Relaxed surfaces of NOY2BrSe3Mg3 (P21/m)

Miller indices refer to the conventional cell with roughly a = 6.7 Å, b = 3.9 Å, c = 16.4 Å, beta = 90.3°. A slab's termination, or an adsorbate's site, needn't be the most stable one. Unless it was free, the lattice is the bulk crystal's, which may come from another functional.

A (11-3) slab (8 Br, 24 Mg, 8 N, 8 O, 24 Se and 16 Y atoms), relaxed in r2SCAN+rVV10:
88
Lattice="7.6951 0 0 1.9481 19.5112 0 0 0 25.8464" pbc="T T F"
N 4.827 3.799 7.832
O 0.895 3.85 7.948
Se 4.935 7.418 8.101
Br 0.991 7.489 8.051
Se 4.797 11.293 8.314
Y 6.645 4.761 8.448
Mg 6.646 9.292 8.361
Se 8.637 11.197 8.443
Y 2.915 4.725 8.467
Mg 3.092 9.137 8.573
Se 4.828 14.987 8.637
Se 8.646 15.161 8.624
Mg 2.823 13.105 8.714
Mg 6.775 13.072 8.792
Se 4.755 18.852 8.8
Y 4.756 2.031 8.935
Br 8.617 18.924 8.873
Mg 3.016 16.87 9.022
Mg 6.578 16.93 9.011
Y 0.997 2.028 9.084
N 2.874 2.797 9.735
O 6.706 2.834 9.785
O 6.679 5.618 10.546
N 2.906 5.658 10.537
Mg 4.715 11.123 10.973
Se 2.96 9.194 11.113
Br 6.737 9.179 11.064
Y 4.75 6.576 11.193
Mg 8.781 11.032 11.21
Y 0.977 6.496 11.3
Se 2.883 13.053 11.341
Mg 8.604 14.924 11.345
Se 6.727 12.942 11.413
Mg 4.86 14.873 11.388
Mg 4.669 18.802 11.51
Se 2.888 16.766 11.648
Se 6.73 16.876 11.634
Y 2.858 3.772 11.739
Y 6.752 3.697 11.843
Mg 8.755 18.709 11.833
Br 4.776 1.049 11.985
Se 0.879 1.074 11.953
N 0.923 4.594 12.486
O 4.827 4.632 12.524
O 4.76 7.363 13.323
N 0.969 7.401 13.36
Br 4.811 10.945 13.861
Se 8.708 10.921 13.894
Y 2.835 8.298 14.003
Mg 2.78 12.797 14.013
Y 6.729 8.222 14.107
Se 4.806 14.63 14.212
Se 8.647 14.739 14.199
Mg 6.867 12.704 14.337
Se 4.809 18.564 14.433
Y 0.915 5.498 14.547
Mg 2.932 16.582 14.502
Mg 6.676 16.633 14.459
Se 8.652 18.453 14.505
Mg 0.806 0.962 14.636
Se 6.627 2.8 14.734
Y 4.837 5.419 14.653
Br 2.85 2.816 14.782
Mg 4.873 0.872 14.873
N 6.681 6.337 15.309
O 2.908 6.377 15.301
O 2.881 9.16 16.061
N 6.714 9.198 16.112
Y 8.591 9.966 16.762
Mg 4.957 14.576 16.835
Mg 8.519 14.636 16.824
Y 4.831 9.963 16.911
Br 2.918 12.582 16.974
Se 6.781 12.654 17.047
Mg 4.76 18.434 17.054
Mg 8.712 18.401 17.132
Se 2.889 16.345 17.222
Se 6.707 16.519 17.21
Mg 6.495 2.858 17.273
Se 0.951 0.798 17.403
Y 2.942 7.233 17.398
Y 6.672 7.269 17.379
Se 4.79 0.702 17.533
Mg 2.941 2.703 17.486
Se 4.653 4.577 17.745
Br 0.902 4.505 17.796
O 0.997 8.144 17.898
N 4.76 8.196 18.014

A (101) slab (4 Br, 12 Mg, 4 N, 4 O, 12 Se and 8 Y atoms), relaxed in r2SCAN+rVV10 with the first 18 atoms held:
44
Lattice="3.852 0 0 0 17.999 0 0 0 28.4164" pbc="T T F"
Y 0.963 2.722 11.714
Se 2.889 5.209 11.769
Mg 0.963 6.938 12.175
O 0.963 0.533 12.473
Se 2.889 8.898 12.776
Mg 0.963 10.772 13.153
Se 2.889 12.645 13.678
N 0.963 3.12 13.845
Mg 0.963 14.454 14.016
Br 2.889 16.422 14.571
Y 0.963 1.071 14.738
Y 2.889 3.828 14.757
Br 0.963 6.476 14.924
Mg 2.889 8.444 15.479
N 2.889 1.778 15.65
Se 0.963 10.253 15.817
Mg 2.889 12.125 16.342
Se 0.963 13.999 16.72
N 0.963 0.801 7.792
Br 0.963 4.284 8.494
Y 0.963 16.865 8.543
Y 2.889 1.499 8.568
Mg 2.889 6.021 9.373
Se 0.963 7.862 9.504
N 2.889 17.355 9.484
Mg 2.889 9.636 10.243
Se 0.963 11.503 10.483
O 2.889 1.947 10.863
Mg 2.889 13.384 11.176
Se 0.963 15.157 11.447
Y 2.889 17.731 11.609
O 2.889 4.507 16.915
Mg 2.889 15.915 17.454
Se 0.963 17.697 17.636
Y 0.963 5.163 17.724
Y 2.889 2.186 17.81
Se 2.889 7.627 18.112
O 0.963 3.179 18.414
Mg 0.963 9.528 18.378
Se 2.889 11.377 18.991
Mg 0.963 13.309 19.267
Se 2.889 15.068 20.009
Mg 0.963 17.051 20.113
Br 2.889 0.706 20.855

A (203) slab (8 Br, 24 Mg, 8 N, 8 O, 24 Se and 16 Y atoms), relaxed in r2SCAN+rVV10 with the first 40 atoms held:
88
Lattice="3.852 0 0 0 38.9432 0 0 0 25.8856" pbc="T T F"
Se 2.889 5.655 10.994
Br 0.963 25.176 11.045
Mg 0.963 7.426 11.12
Y 0.963 3.191 11.336
Y 2.889 22.536 11.301
Mg 2.889 27.208 11.28
Se 0.963 29.048 11.326
Se 2.889 9.457 11.402
Mg 0.963 11.367 11.476
Mg 2.889 30.98 11.546
Se 0.963 32.89 11.621
Y 2.889 0.213 11.687
Se 2.889 13.299 11.697
Mg 0.963 15.139 11.742
Y 0.963 19.811 11.721
Mg 2.889 34.921 11.902
Br 2.889 17.17 11.978
Se 0.963 36.692 12.028
O 0.963 1.149 12.433
N 2.889 20.655 12.509
N 0.963 3.922 13.376
O 2.889 23.428 13.452
Br 0.963 7.407 13.908
Se 2.889 26.828 13.857
Mg 0.963 28.599 13.984
Mg 2.889 9.438 14.143
Y 2.889 4.766 14.165
Se 0.963 11.278 14.189
Y 0.963 24.364 14.199
Se 2.889 30.63 14.265
Mg 0.963 32.54 14.34
Mg 2.889 13.21 14.409
Se 0.963 15.12 14.484
Y 0.963 2.041 14.584
Y 2.889 21.386 14.55
Se 2.889 34.472 14.56
Mg 0.963 36.312 14.606
Mg 2.889 17.151 14.765
Br 2.889 38.344 14.841
Se 0.963 18.922 14.891
N 0.963 0.553 7.768
Br 0.963 4.226 7.894
O 2.889 19.852 7.978
Se 2.889 23.339 7.999
Se 0.963 7.923 8.346
Y 2.889 1.37 8.412
Mg 0.963 25 8.353
Mg 2.889 6.038 8.49
Y 0.963 20.961 8.463
Se 2.889 27.158 8.514
Se 0.963 11.693 8.748
Mg 0.963 28.966 8.725
Se 2.889 31.016 8.667
Mg 2.889 9.764 8.779
Br 2.889 34.749 8.775
Y 0.963 37.701 8.841
Se 0.963 15.519 9.01
Y 2.889 18.027 9.002
Mg 0.963 32.743 9.017
Mg 2.889 13.625 9.055
O 0.963 18.791 9.7
N 2.889 38.404 9.694
N 0.963 21.66 10.5
O 2.889 2.286 10.608
O 0.963 22.291 15.278
N 2.889 2.917 15.385
O 2.889 5.786 16.186
N 0.963 25.116 16.192
Mg 0.963 10.952 16.831
Y 0.963 6.55 16.883
Se 2.889 9.058 16.876
Mg 2.889 30.777 16.869
Y 2.889 25.819 17.045
Se 2.889 12.884 17.137
Mg 0.963 14.813 17.107
Br 0.963 28.771 17.111
Se 0.963 32.504 17.219
Mg 2.889 34.554 17.161
Y 2.889 3.616 17.422
Mg 0.963 18.539 17.395
Se 0.963 36.362 17.371
Se 2.889 16.654 17.539
Y 0.963 23.207 17.473
Mg 2.889 38.52 17.533
Se 0.963 1.238 17.887
O 0.963 4.725 17.908
Br 2.889 20.351 17.992
N 2.889 24.024 18.118

A (102) slab (4 Br, 12 Mg, 4 N, 4 O, 12 Se and 8 Y atoms), relaxed in r2SCAN+rVV10 with the first 13 atoms held:
44
Lattice="3.852 0 0 0 21.3661 0 0 0 25.683" pbc="T T F"
Y 2.889 1.322 10.857
Y 0.963 20.044 11.638
Br 2.889 17.462 12.246
Mg 0.963 15.417 12.285
N 2.889 20.986 12.306
Mg 0.963 11.643 12.527
Se 2.889 13.588 12.486
Mg 0.963 7.69 12.702
Se 2.889 9.74 12.708
Se 2.889 5.918 12.814
O 2.889 2.494 12.869
Y 0.963 3.522 13.483
Y 2.889 0.618 14.23
O 2.889 19.325 7.927
Y 0.963 20.284 8.341
Y 2.889 17.621 9.334
Se 0.963 15.379 9.457
Se 0.963 11.545 9.707
Se 0.963 7.715 9.775
O 0.963 18.655 9.808
Mg 2.889 13.378 9.897
N 0.963 0.311 9.997
Br 0.963 3.868 9.984
Mg 2.889 9.626 10.141
Mg 2.889 5.995 10.327
Se 0.963 19.51 14.741
O 0.963 1.594 14.791
Se 0.963 15.783 14.931
Se 0.963 11.909 15.183
Mg 2.889 17.735 15.224
N 0.963 4.517 15.34
Mg 2.889 13.779 15.388
Br 0.963 8.035 15.514
Mg 2.889 10.064 15.795
Y 2.889 5.378 16.093
Y 0.963 2.836 16.881
Mg 0.963 19.591 17.312
N 2.889 3.727 17.395
Br 2.889 0.139 17.549
Mg 0.963 15.804 17.657
Se 2.889 17.825 17.854
Mg 0.963 11.846 18.004
Se 2.889 14.067 17.985
Se 2.889 10.25 18.28
